Relaxed crystal structures

Sb3TeSe3 (I-43m), relaxed in r2SCAN+rVV10:
{"group": "I-43m", "cell": {"a": 11.779}, "sites": [["Sb", "24g", 0.1202, 0.1202, 0.363], ["Te", "8c", 0.1137, 0.1137, 0.1137], ["Se", "24g", 0.1451, 0.1451, 0.6161]]}

Sc3Se3S (I4132), relaxed in r2SCAN+rVV10:
{"group": "I4_132", "cell": {"a": 10.669}, "sites": [["Sc", "24g", 0.125, 0.1259, 0.3759], ["Se", "24h", 0.125, 0.3755, 0.8745], ["S", "8a", 0.125, 0.125, 0.125]]}

Sc3Se3S (Pm-3m), relaxed in r2SCAN+rVV10:
{"group": "Pm-3m", "cell": {"a": 5.315}, "sites": [["Sc", "3c", 0, 0.5, 0.5], ["S", "1b", 0.5, 0.5, 0.5], ["Se", "3d", 0.5, 0, 0]]}

InMo3Se3 (P63/m), relaxed in r2SCAN+rVV10:
{"group": "P6_3/m", "cell": {"a": 8.889, "c": 4.487}, "sites": [["In", "2c", "1/3", "2/3", 0.25], ["Mo", "6h", 0.0339, 0.1855, 0.25], ["Se", "6h", 0.3708, 0.3006, 0.25]]}

Hf3PSe3 (I4132), relaxed in r2SCAN+rVV10:
{"group": "I4_132", "cell": {"a": 10.544}, "sites": [["Hf", "24g", 0.125, 0.1141, 0.3641], ["P", "8a", 0.125, 0.125, 0.125], ["Se", "24h", 0.125, 0.3799, 0.8701]]}

Hf3PSe3 (Pm-3m), relaxed in r2SCAN+rVV10:
{"group": "Pm-3m", "cell": {"a": 5.278}, "sites": [["Hf", "3c", 0, 0.5, 0.5], ["P", "1b", 0.5, 0.5, 0.5], ["Se", "3d", 0.5, 0, 0]]}

K3TiSe3 (C2/m), relaxed in r2SCAN+rVV10:
{"group": "C2/m", "cell": {"a": 8.624, "b": 13.086, "c": 8.054, "beta": 104.72}, "sites": [["K", "4g", 0, 0.1702, 0], ["K", "4h", 0, 0.2761, 0.5], ["K", "4i", 0.3936, 0, 0.1309], ["Ti", "4i", 0.149, 0, 0.6384], ["Se", "4i", 0.1274, 0, 0.3263], ["Se", "8j", 0.2134, 0.3491, 0.2236]]}

K3TiSe3 (P21/c), relaxed in r2SCAN+rVV10:
{"group": "P2_1/n", "cell": {"a": 7.494, "b": 14.632, "c": 9.136, "beta": 121.85}, "sites": [["K", "4e", 0.3488, 0.2487, 0.711], ["K", "4e", 0.288, 0.0116, 0.7858], ["K", "4e", 0.1586, 0.358, 0.0231], ["Ti", "4e", 0.1463, 0.0632, 0.1283], ["Se", "4e", 0.7752, 0.097, 0.909], ["Se", "4e", 0.3823, 0.161, 0.0894], ["Se", "4e", 0.1787, 0.0814, 0.4079]]}

Na3TiSe3 (C2/m), relaxed in r2SCAN+rVV10:
{"group": "C2/m", "cell": {"a": 7.987, "b": 12.437, "c": 7.311, "beta": 102.94}, "sites": [["Na", "4g", 0, 0.1693, 0], ["Na", "4h", 0, 0.2639, 0.5], ["Na", "4i", 0.4032, 0, 0.1352], ["Ti", "4i", 0.1603, 0, 0.6376], ["Se", "4i", 0.127, 0, 0.2948], ["Se", "8j", 0.1946, 0.3402, 0.2243]]}

CsMo3Se3 (P63/m), relaxed in r2SCAN+rVV10:
{"group": "P6_3/m", "cell": {"a": 9.565, "c": 4.482}, "sites": [["Cs", "2c", "1/3", "2/3", 0.25], ["Mo", "6h", 0.0244, 0.1698, 0.25], ["Se", "6h", 0.3395, 0.2891, 0.25]]}
